Relaxed structures from a DFT study of these cases:
- an O vacancy with added Cl near the interface of orthorhombic Hf0.5Zr0.5O2(100) on amorphous SiO2
- an O vacancy near the interface of orthorhombic Hf0.5Zr0.5O2(100) on amorphous SiO2

They can include metastable forms and reference structures, such as a clean host or a free molecule. Learned potentials proposed many of the starting structures, and made any amorphous part.

A periodic cell (ClHf25O173Si37Zr25, net moment 1 μB), relaxed in HSE06:
261
Lattice="11.3069 0 0 0.0483 11.343 0 0 0 25.8547" pbc="T T T"
O 9.687 7.972 0.031
O 11.216 10.238 0.041
O 6.758 1.039 0.137
O 2.881 5.998 0.145
O 9.321 1.842 0.234
O 4.947 7.641 0.233
O 0.343 6.765 0.326
O 7.263 8.83 0.269
O 4.916 4.122 0.392
O 2.459 10.926 0.384
Zr 9.121 4.094 0.928
Zr 2.422 1.815 0.952
Hf 1.098 4.958 0.951
Hf 3.561 9.307 1.101
Zr 11.303 8.58 1.201
Hf 5.925 2.758 1.337
Zr 4.65 5.828 1.281
Zr 6.846 10.685 1.276
Hf 10.467 0.58 1.423
Hf 8.232 7.376 1.41
O 8.8 10.72 1.742
O 4.256 1.592 1.778
O 10.915 3.68 1.825
O 6.589 6.185 1.867
O 1.86 8.439 1.904
O 7.697 3.3 2.403
O 2.022 3.382 2.433
O 5.343 10.066 2.417
O 0.938 1.065 2.455
O 3.214 5.56 2.641
O 8.89 5.585 2.579
O 9.922 7.902 2.566
O 6.489 1.003 2.724
O 4.159 7.898 2.668
O 11.034 10.21 2.684
O 0.714 6.111 2.931
O 5.305 4.011 2.988
O 7.504 8.652 2.973
O 3.03 10.712 3.012
O 9.798 1.606 3.087
Zr 4.614 0.485 3.612
Zr 0.265 2.821 3.604
Zr 7.063 5.086 3.637
Zr 2.427 7.296 3.617
Zr 9.278 9.663 3.724
Hf 7.964 1.781 4.007
Hf 3.44 4.049 4
Hf 10.311 6.269 4.011
Hf 5.662 8.561 3.965
Hf 1.266 10.854 3.976
O 3.517 1.959 4.455
O 10.35 4.21 4.509
O 5.847 6.502 4.469
O 1.273 8.773 4.504
O 8.111 11.074 4.518
O 0.522 1.254 5.028
O 7.314 3.524 5.039
O 5.074 10.314 5.023
O 2.773 5.781 5.104
O 9.585 8.064 5.058
O 1.688 3.521 5.202
O 8.486 5.79 5.218
O 6.201 1.257 5.314
O 3.967 8.044 5.264
O 10.73 10.347 5.259
O 9.185 1.988 5.743
O 4.705 4.229 5.693
O 0.204 6.503 5.699
O 6.981 8.791 5.667
O 2.485 11.061 5.703
Zr 2.315 1.774 6.27
Zr 9.117 4.045 6.284
Zr 4.589 6.31 6.272
Zr 0.091 8.601 6.266
Zr 6.859 10.852 6.279
Hf 10.377 0.59 6.608
Hf 5.873 2.84 6.636
Hf 1.376 5.101 6.635
Hf 8.135 7.392 6.588
Hf 3.647 9.645 6.61
O 6.439 6.212 7.107
O 1.935 8.505 7.121
O 4.145 1.724 7.173
O 10.947 3.959 7.158
O 8.691 10.793 7.165
O 0.831 1.112 7.612
O 9.912 7.919 7.641
O 5.407 10.201 7.636
O 7.639 3.4 7.702
O 3.158 5.624 7.665
O 8.785 5.658 7.847
O 11.073 10.187 7.809
O 2.005 3.357 7.869
O 4.272 7.945 7.866
O 6.525 1.121 7.954
O 0.766 6.229 8.329
O 7.529 8.536 8.314
O 9.767 1.712 8.41
O 5.277 3.939 8.386
O 3.062 10.797 8.354
Zr 9.26 9.68 8.847
Zr 4.733 0.608 8.947
Zr 0.185 2.829 8.908
Zr 6.961 5.187 8.901
Zr 2.499 7.402 8.873
Hf 10.232 6.35 9.2
Hf 1.237 10.835 9.205
Hf 7.922 1.891 9.33
Hf 3.463 4 9.275
Hf 5.709 8.661 9.268
O 5.708 6.57 9.678
O 1.253 8.761 9.664
O 10.31 4.288 9.838
O 3.531 1.96 9.948
O 8.317 11.234 9.965
O 0.612 1.222 10.175
O 2.759 5.763 10.214
O 9.597 8.091 10.226
O 5.154 10.416 10.213
O 10.716 10.323 10.309
O 7.295 3.671 10.39
O 8.426 5.912 10.423
O 1.576 3.526 10.459
O 3.877 8.155 10.546
O 6.178 1.4 10.583
O 6.994 8.899 10.936
O 4.646 4.266 11.036
O 0.088 6.478 11.006
O 9.111 2.163 11.148
O 2.32 10.888 11.122
Zr 4.456 6.369 11.422
Zr 0.104 8.594 11.417
Zr 9.045 4.22 11.511
Hf 9.849 0.306 11.598
Zr 2.2 1.67 11.555
Zr 6.678 10.912 11.654
Hf 1.31 5.061 11.751
Hf 8.208 7.507 11.83
Hf 5.947 3.01 12.085
O 6.37 6.341 12.143
O 1.763 8.306 12.34
Hf 3.31 9.512 12.293
O 10.857 4.136 12.578
O 8.387 10.984 12.574
O 2.837 5.997 12.767
O 10.845 10.167 12.824
O 3.548 1.078 12.934
O 2.244 3.424 12.92
O 9.895 8.006 12.9
O 8.732 5.766 13.033
O 6.139 1.221 13.099
Cl 0.222 1.345 13.062
O 5.129 10.389 13.078
O 7.493 3.759 13.249
O 4.594 7.699 13.18
O 7.271 8.236 13.526
O 4.762 3.469 13.61
Si 6.079 7.204 13.559
Si 4.821 0.523 13.77
O 0.8 5.665 14.022
Si 10.271 9.179 13.974
Si 3.274 3.532 14.196
Si 10.99 4.447 14.207
Si 7.747 5.125 14.175
O 2.69 9.891 14.177
Si 2.355 6.151 14.341
O 6.404 5.978 14.597
O 0.261 8.737 14.811
O 0.2 3.137 14.984
O 3.088 4.925 15.046
O 9.139 9.549 15.064
O 2.451 7.476 15.214
Si 1.821 8.993 15.173
O 4.792 0.714 15.391
O 2.937 2.432 15.354
O 8.54 5.07 15.596
O 0.411 0.513 15.985
Si 11.256 2.05 16.159
Si 4.124 1.909 16.31
O 9.649 1.96 16.429
O 5.115 3.188 16.539
O 9.511 7.408 16.525
Si 9.177 9.005 16.6
O 1.702 9.667 16.661
Si 9.347 5.829 16.799
O 10.76 5.054 17.054
Si 0.495 10.659 17.104
O 10.387 9.848 17.293
O 0.667 2.755 17.427
O 7.526 3.083 17.386
O 7.751 9.198 17.393
O 3.643 1.486 17.813
Si 8.818 2.245 17.787
Si 6.061 3.591 17.781
Si 11.111 3.895 18.172
O 6.112 5.166 18.195
O 8.647 5.611 18.214
O 0.697 0.091 18.505
O 8.368 0.882 18.513
O 9.783 3.142 18.738
Si 7.053 8.975 18.868
O 5.553 2.739 19.054
Si 7.319 5.862 19.06
O 5.442 9.097 19.17
Si 4.206 1.883 19.301
O 7.295 7.445 19.282
O 0.662 4.449 19.376
O 1.357 6.957 19.721
O 7.755 10.051 19.848
Si 8.493 0.113 19.926
O 0.607 9.407 19.988
Si 0.307 10.974 19.989
O 4.6 0.541 20.085
O 10.066 11.185 20.276
O 3.279 2.711 20.363
Si 1.197 5.511 20.42
O 7.452 5.157 20.493
O 3.104 8.8 20.484
Si 1.571 8.301 20.592
Si 4.712 8.846 20.618
O 2.648 5.131 20.973
O 1.036 0.431 21.137
O 7.937 1.057 21.094
O 5.09 4.357 21.242
Si 3.571 3.916 21.44
O 5.215 7.495 21.361
Si 4.684 0.209 21.671
Si 6.576 4.663 21.748
O 0.191 5.607 21.681
O 5.131 9.999 21.676
O 1.021 8.037 22.1
O 7.255 3.325 22.313
O 3.285 0.429 22.394
O 5.747 1.14 22.448
Si 7.247 1.722 22.365
Si 1.71 0.642 22.572
Si 0.439 6.707 22.845
O 6.469 5.808 22.885
Si 5.456 7.071 22.907
O 3.362 3.655 23.03
O 1.393 2.114 23.166
O 8.074 1.375 23.724
O 4.074 6.739 23.651
O 10.389 6.803 23.704
O 1.252 10.905 23.679
O 6.166 8.263 23.761
O 1.609 6.295 23.856
Si 2.506 2.836 24.139
Si 2.828 6.979 24.684
O 3.313 1.729 24.974
Si 7.942 1.872 25.238
O 2.661 8.494 25.207
Si 10.194 6.436 25.286
Si 5.879 8.679 25.276
Si 1.157 11.079 25.265
O 1.871 3.566 25.494
O 10.69 4.791 25.522
O 7.464 3.373 25.617
O 5.213 10.1 25.672
O 0.6 1.2 25.785
O 8.651 5.879 25.829

A periodic cell (ClHf25O173Si37Zr25, net moment 1 μB), relaxed in HSE06:
261
Lattice="11.3069 0 0 0.0483 11.343 0 0 0 25.8547" pbc="T T T"
O 9.689 7.983 0.03
O 11.205 10.246 0.045
O 2.886 6.003 0.145
O 6.75 1.06 0.155
O 4.958 7.647 0.235
O 9.318 1.874 0.264
O 0.349 6.78 0.321
O 7.27 8.844 0.261
O 4.911 4.134 0.388
O 2.45 10.924 0.375
Zr 9.121 4.116 0.939
Zr 2.413 1.822 0.956
Hf 1.102 4.973 0.953
Hf 3.563 9.309 1.08
Zr 11.298 8.589 1.206
Hf 5.917 2.777 1.344
Zr 4.65 5.836 1.286
Zr 6.839 10.692 1.273
Hf 10.462 0.592 1.427
Hf 8.229 7.391 1.406
O 8.793 10.739 1.742
O 4.248 1.61 1.775
O 10.914 3.704 1.832
O 6.59 6.198 1.866
O 1.863 8.451 1.887
O 7.69 3.317 2.411
O 2.016 3.396 2.432
O 5.329 10.08 2.402
O 0.931 1.081 2.452
O 3.197 5.575 2.632
O 8.887 5.602 2.581
O 9.912 7.919 2.565
O 6.479 1.016 2.727
O 4.156 7.908 2.662
O 11.029 10.224 2.682
O 0.706 6.139 2.929
O 5.295 4.041 2.982
O 7.494 8.677 2.962
O 3.021 10.733 3.005
O 9.795 1.623 3.089
Zr 4.601 0.502 3.605
Zr 0.258 2.84 3.605
Zr 7.06 5.106 3.639
Zr 2.422 7.314 3.61
Zr 9.27 9.684 3.719
Hf 7.956 1.8 4.003
Hf 3.43 4.069 3.996
Hf 10.306 6.29 4.013
Hf 5.655 8.579 3.957
Hf 1.262 10.873 3.971
O 3.509 1.982 4.441
O 10.346 4.233 4.508
O 5.847 6.525 4.468
O 1.264 8.79 4.493
O 8.106 11.094 4.514
O 0.516 1.273 5.021
O 7.307 3.545 5.038
O 5.07 10.333 5.011
O 2.763 5.801 5.095
O 9.577 8.085 5.052
O 1.682 3.542 5.202
O 8.479 5.812 5.217
O 6.199 1.28 5.309
O 3.964 8.062 5.261
O 10.723 10.369 5.251
O 9.18 2.011 5.735
O 4.7 4.254 5.688
O 0.195 6.526 5.702
O 6.977 8.815 5.657
O 2.484 11.081 5.69
Zr 2.314 1.795 6.263
Zr 9.116 4.062 6.282
Zr 4.577 6.326 6.27
Zr 0.085 8.625 6.254
Zr 6.852 10.878 6.272
Hf 10.374 0.616 6.598
Hf 5.872 2.864 6.628
Hf 1.37 5.121 6.637
Hf 8.116 7.416 6.577
Hf 3.649 9.668 6.598
O 4.149 1.746 7.136
O 6.423 6.244 7.116
O 1.932 8.525 7.103
O 10.94 3.985 7.157
O 8.682 10.824 7.158
O 0.829 1.136 7.595
O 9.896 7.947 7.628
O 5.407 10.217 7.62
O 7.635 3.426 7.702
O 3.146 5.658 7.654
O 8.769 5.681 7.835
O 11.064 10.209 7.797
O 6.522 1.151 7.949
O 1.999 3.385 7.873
O 4.268 7.976 7.878
O 0.759 6.255 8.334
O 7.519 8.562 8.317
O 3.056 10.813 8.328
O 9.759 1.746 8.396
O 5.276 3.967 8.382
Zr 2.493 7.437 8.849
Zr 9.246 9.718 8.837
Zr 4.718 0.627 8.926
Zr 0.192 2.842 8.916
Zr 6.947 5.21 8.904
Hf 10.198 6.404 9.157
Hf 1.233 10.859 9.188
Hf 7.917 1.915 9.319
Hf 3.472 3.972 9.293
Hf 5.707 8.683 9.281
O 1.224 8.771 9.636
O 5.713 6.599 9.711
O 10.356 4.342 9.845
O 3.541 1.968 9.855
O 8.306 11.259 9.964
O 0.593 1.241 10.143
O 2.776 5.809 10.203
O 9.571 8.135 10.216
O 5.152 10.445 10.206
O 10.7 10.363 10.294
O 7.311 3.693 10.396
O 8.434 5.931 10.401
O 1.596 3.571 10.488
O 6.189 1.435 10.609
O 3.889 8.171 10.594
O 4.659 4.297 11.039
O 0.037 6.558 10.964
O 6.974 8.915 10.965
O 9.144 2.197 11.121
O 2.291 10.807 11.078
Zr 0.083 8.664 11.399
Zr 9.082 4.239 11.493
Zr 4.465 6.378 11.463
Hf 9.821 0.335 11.589
Zr 2.187 1.623 11.58
Hf 1.29 5.213 11.572
Zr 6.641 10.933 11.672
Hf 8.195 7.507 11.826
Hf 5.945 3.021 12.075
O 6.388 6.283 12.168
O 1.731 8.276 12.319
Hf 3.264 9.517 12.269
O 10.962 4.176 12.55
O 8.351 11.049 12.583
O 2.749 5.953 12.795
O 10.815 10.199 12.822
O 9.88 8.035 12.88
O 8.784 5.743 12.978
O 3.428 1.018 13.052
O 6.037 1.234 13.112
Cl 0.162 1.368 13.097
O 5.095 10.37 13.077
O 7.527 3.723 13.24
O 4.608 7.563 13.274
O 1.965 3.515 13.36
O 7.274 8.185 13.546
O 4.653 3.47 13.557
Si 6.118 7.11 13.61
Si 4.749 0.489 13.798
Si 0.451 3.979 13.947
Si 10.248 9.195 13.97
Si 7.87 5.073 14.157
O 2.662 9.885 14.164
O 0.788 5.54 14.333
Si 3.317 3.593 14.384
Si 2.333 6.139 14.4
O 6.536 5.904 14.644
O 0.241 8.758 14.802
O 11.161 3.105 15.1
O 3.229 5.026 15.14
O 9.122 9.547 15.073
O 2.425 7.491 15.22
Si 1.801 8.997 15.167
O 4.743 0.671 15.428
O 2.927 2.474 15.488
O 8.807 4.997 15.479
O 0.379 0.472 15.989
Si 11.133 1.962 16.248
Si 4.122 1.851 16.381
O 9.537 7.388 16.501
O 9.563 1.771 16.576
O 5.121 3.131 16.556
Si 9.178 8.975 16.601
O 1.701 9.651 16.664
Si 9.423 5.8 16.765
Si 0.486 10.621 17.114
O 10.814 5.079 17.187
O 10.381 9.815 17.31
O 7.516 3.106 17.411
O 7.756 9.159 17.407
O 0.602 2.699 17.457
Si 6.042 3.581 17.802
O 3.651 1.435 17.881
Si 8.751 2.222 17.892
O 8.567 5.586 18.093
Si 11.101 3.864 18.236
O 6.049 5.158 18.197
O 0.712 0.065 18.504
O 8.218 0.912 18.648
O 9.75 3.136 18.791
Si 7.062 8.935 18.882
Si 7.3 5.83 19.02
O 5.55 2.732 19.08
O 5.454 9.082 19.187
O 7.291 7.403 19.293
Si 4.22 1.862 19.358
O 0.69 4.352 19.447
O 1.338 6.916 19.722
O 7.786 9.975 19.882
Si 8.472 0.059 19.99
O 0.61 9.384 19.986
Si 0.314 10.953 19.986
O 4.642 0.533 20.142
O 10.071 11.182 20.24
O 3.284 2.692 20.405
O 7.464 5.094 20.44
Si 1.202 5.475 20.441
O 3.106 8.759 20.468
Si 1.57 8.268 20.581
Si 4.713 8.821 20.628
O 2.664 5.131 20.992
O 1.034 0.416 21.136
O 7.943 0.924 21.22
O 5.098 4.347 21.25
O 5.221 7.469 21.364
Si 3.581 3.913 21.464
Si 4.687 0.18 21.725
Si 6.599 4.633 21.72
O 0.195 5.583 21.701
O 5.113 9.966 21.705
O 1.026 8.02 22.092
O 7.26 3.282 22.282
O 3.274 0.404 22.413
Si 7.24 1.685 22.419
O 5.737 1.108 22.526
Si 1.7 0.637 22.574
Si 0.448 6.698 22.85
O 6.515 5.789 22.851
Si 5.484 7.039 22.904
O 3.371 3.657 23.052
O 1.395 2.115 23.159
O 4.108 6.697 23.659
O 10.398 6.809 23.706
O 1.224 10.908 23.679
O 8.086 1.385 23.771
O 6.187 8.234 23.761
O 1.626 6.29 23.852
Si 2.5 2.835 24.145
Si 2.851 6.969 24.674
O 3.301 1.725 24.979
O 2.693 8.491 25.18
Si 7.94 1.895 25.273
Si 10.197 6.447 25.287
Si 5.888 8.679 25.266
Si 1.144 11.086 25.266
O 1.865 3.57 25.497
O 10.691 4.803 25.527
O 7.456 3.397 25.632
O 5.221 10.103 25.65
O 0.59 1.208 25.785
O 8.651 5.894 25.828

A periodic cell (ClHf25O173Si37Zr25, charge -1), relaxed in HSE06:
261
Lattice="11.3069 0 0 0.0483 11.343 0 0 0 25.8547" pbc="T T T"
O 9.667 7.977 0.036
O 11.226 10.223 0.014
O 6.748 1.042 0.114
O 2.875 6.014 0.126
O 9.31 1.852 0.237
O 4.936 7.645 0.247
O 0.333 6.773 0.319
O 7.245 8.835 0.27
O 4.895 4.123 0.362
O 2.457 10.938 0.402
Zr 9.108 4.101 0.927
Zr 2.401 1.812 0.953
Hf 1.091 4.968 0.956
Hf 3.55 9.324 1.146
Zr 11.282 8.58 1.203
Hf 5.895 2.759 1.318
Zr 4.627 5.817 1.277
Zr 6.824 10.694 1.274
Hf 10.452 0.566 1.407
Hf 8.204 7.375 1.407
O 8.78 10.706 1.72
O 4.233 1.588 1.773
O 10.904 3.683 1.807
O 6.566 6.175 1.85
O 1.841 8.431 1.895
O 0.917 1.048 2.437
O 7.666 3.291 2.38
O 1.991 3.361 2.423
O 5.331 10.046 2.423
O 3.152 5.539 2.6
O 8.861 5.577 2.562
O 9.897 7.892 2.561
O 6.461 0.993 2.695
O 4.123 7.882 2.698
O 11.009 10.199 2.67
O 5.263 4.02 2.95
O 0.678 6.109 2.916
O 7.478 8.621 2.982
O 3.013 10.688 2.998
O 9.773 1.597 3.052
Zr 4.603 0.469 3.62
Zr 0.228 2.802 3.594
Zr 7.032 5.075 3.624
Zr 2.382 7.272 3.618
Zr 9.249 9.642 3.724
Hf 7.936 1.763 3.982
Hf 3.399 4.028 3.973
Hf 10.27 6.256 4.006
Hf 5.637 8.535 3.986
Hf 1.249 10.828 3.97
O 3.487 1.94 4.434
O 10.309 4.198 4.471
O 5.812 6.475 4.46
O 1.248 8.749 4.493
O 8.074 11.054 4.494
O 0.491 1.224 4.998
O 7.271 3.5 4.993
O 5.031 10.286 5.022
O 2.734 5.753 5.076
O 9.542 8.04 5.05
O 1.652 3.495 5.173
O 8.44 5.774 5.203
O 10.703 10.309 5.234
O 6.15 1.232 5.267
O 3.961 8.005 5.326
O 9.157 1.961 5.684
O 4.669 4.213 5.653
O 0.173 6.482 5.675
O 6.948 8.77 5.671
O 2.461 11.026 5.69
Zr 2.279 1.745 6.263
Zr 9.07 4.018 6.263
Zr 4.543 6.255 6.282
Zr 0.047 8.57 6.265
Zr 6.802 10.83 6.278
Hf 10.329 0.557 6.576
Hf 5.825 2.813 6.605
Hf 1.331 5.063 6.614
Hf 8.084 7.366 6.599
Hf 3.6 9.61 6.653
O 10.912 3.929 7.095
O 6.372 6.225 7.116
O 1.877 8.479 7.119
O 8.639 10.748 7.143
O 4.107 1.693 7.15
O 0.794 1.062 7.566
O 7.589 3.356 7.612
O 3.101 5.597 7.648
O 9.858 7.882 7.628
O 5.366 10.163 7.639
O 1.964 3.325 7.842
O 8.73 5.621 7.814
O 11.009 10.145 7.794
O 6.478 1.077 7.89
O 4.165 7.947 8.02
O 9.736 1.677 8.291
O 5.217 3.938 8.323
O 0.714 6.206 8.297
O 3.015 10.798 8.338
O 7.463 8.486 8.361
Zr 4.707 0.571 8.931
Zr 0.133 2.812 8.879
Zr 6.905 5.159 8.9
Zr 2.386 7.326 8.906
Zr 9.199 9.631 8.853
Hf 7.912 1.817 9.249
Hf 10.16 6.316 9.2
Hf 1.175 10.816 9.158
Hf 3.433 3.997 9.288
Hf 5.655 8.579 9.387
O 1.239 8.747 9.679
O 10.345 4.294 9.754
O 5.692 6.532 9.777
O 3.524 1.931 9.946
O 8.252 11.142 9.947
O 0.592 1.216 10.122
O 7.282 3.573 10.194
O 2.753 5.757 10.24
O 9.531 8.057 10.223
O 5.069 10.386 10.227
O 10.674 10.301 10.311
O 1.559 3.5 10.413
O 8.384 5.855 10.372
O 6.173 1.336 10.528
O 9.238 2.075 10.888
O 4.004 8.134 10.94
O 4.617 4.224 10.989
O 0.07 6.486 10.978
O 2.217 10.903 11.027
O 6.927 8.841 11.06
Zr 11.321 8.582 11.431
Zr 2.149 1.648 11.502
Zr 8.951 4.094 11.462
Hf 9.789 0.274 11.599
Zr 4.463 6.233 11.643
Hf 1.196 5.008 11.719
Zr 6.611 10.875 11.659
Hf 8.108 7.373 11.865
Hf 5.967 2.938 12.028
O 6.46 5.915 12.18
Hf 3.199 9.661 12.257
O 1.675 8.43 12.351
O 10.828 3.99 12.504
O 8.298 11.051 12.596
O 2.607 6.056 12.742
O 7.697 3.325 12.775
O 3.399 0.77 12.918
O 2.256 3.356 12.857
O 8.914 5.681 12.899
O 9.794 7.989 12.903
O 10.717 10.138 12.868
O 5.964 1.125 13.033
Cl 0.198 1.282 13.058
O 5.112 10.222 13.119
O 4.748 3.444 13.56
O 4.745 6.679 13.713
O 7.243 7.735 13.667
Si 4.729 0.37 13.773
Si 6.317 6.434 13.777
O 0.612 5.589 14.028
Si 10.185 9.116 14.014
Si 3.262 3.502 14.148
Si 10.811 4.331 14.125
O 2.698 9.801 14.237
Si 2.191 6.09 14.339
Si 8.702 5.285 14.47
O 7.072 5.318 14.73
O 0.197 8.716 14.828
O 0.205 3.176 14.976
O 2.947 4.855 15.002
Si 1.761 8.938 15.192
O 9.093 9.41 15.171
O 2.974 2.39 15.308
O 2.289 7.388 15.256
O 4.779 0.646 15.385
O 9.233 6.331 15.598
O 0.678 0.687 16.009
Si 0.053 2.152 16.195
Si 4.173 1.901 16.262
O 9.766 1.966 16.487
O 5.181 3.176 16.452
O 1.634 9.658 16.669
Si 9.26 9.286 16.787
Si 9.738 6.356 17.12
Si 0.611 10.832 17.101
O 10.348 10.401 17.227
O 7.628 3.228 17.257
O 11.001 5.358 17.342
O 0.737 2.925 17.436
O 9.941 7.928 17.38
O 7.76 9.423 17.45
Si 6.133 3.665 17.659
O 3.711 1.539 17.791
Si 8.873 2.363 17.771
O 6.161 5.244 18.086
O 8.69 5.747 18.16
Si 11.206 4.02 18.263
O 0.911 0.161 18.538
O 8.306 1.064 18.54
O 9.825 3.285 18.714
Si 7.046 9.108 18.893
O 5.638 2.837 18.965
Si 7.337 5.965 18.975
O 7.263 7.548 19.217
O 5.434 9.219 19.2
Si 4.296 1.98 19.254
O 0.756 4.374 19.547
O 1.382 6.969 19.754
Si 8.517 0.228 19.904
O 0.574 9.433 19.945
O 7.76 10.169 19.894
Si 0.361 11.02 19.956
O 4.704 0.654 20.066
O 10.113 11.299 20.122
O 3.353 2.803 20.311
O 7.453 5.251 20.412
Si 1.255 5.537 20.497
O 3.077 8.881 20.493
Si 1.548 8.349 20.582
Si 4.688 8.941 20.633
O 8.042 1.141 21.127
O 2.713 5.207 21.06
O 1.031 0.42 21.173
O 5.143 4.387 21.251
O 5.191 7.583 21.361
Si 3.625 3.954 21.451
Si 4.725 0.319 21.652
Si 6.632 4.746 21.701
O 0.21 5.653 21.72
O 5.11 10.095 21.69
O 0.977 8.111 22.089
O 3.316 0.565 22.346
O 7.344 3.424 22.276
O 5.798 1.246 22.423
Si 7.304 1.82 22.357
Si 1.738 0.682 22.58
O 6.514 5.9 22.829
Si 0.431 6.779 22.859
Si 5.458 7.127 22.894
O 3.399 3.644 23.03
O 1.388 2.146 23.171
O 8.097 1.441 23.72
O 4.094 6.75 23.651
O 10.377 6.844 23.711
O 1.33 10.919 23.68
O 1.618 6.377 23.846
O 6.143 8.317 23.765
Si 2.516 2.852 24.142
Si 2.847 7.018 24.686
O 3.305 1.73 24.973
Si 7.935 1.891 25.243
O 2.685 8.53 25.208
Si 10.18 6.444 25.287
Si 5.854 8.694 25.291
Si 1.172 11.075 25.264
O 1.873 3.582 25.491
O 10.679 4.802 25.513
O 7.447 3.388 25.612
O 5.195 10.115 25.692
O 0.588 1.193 25.768
O 8.636 5.884 25.817
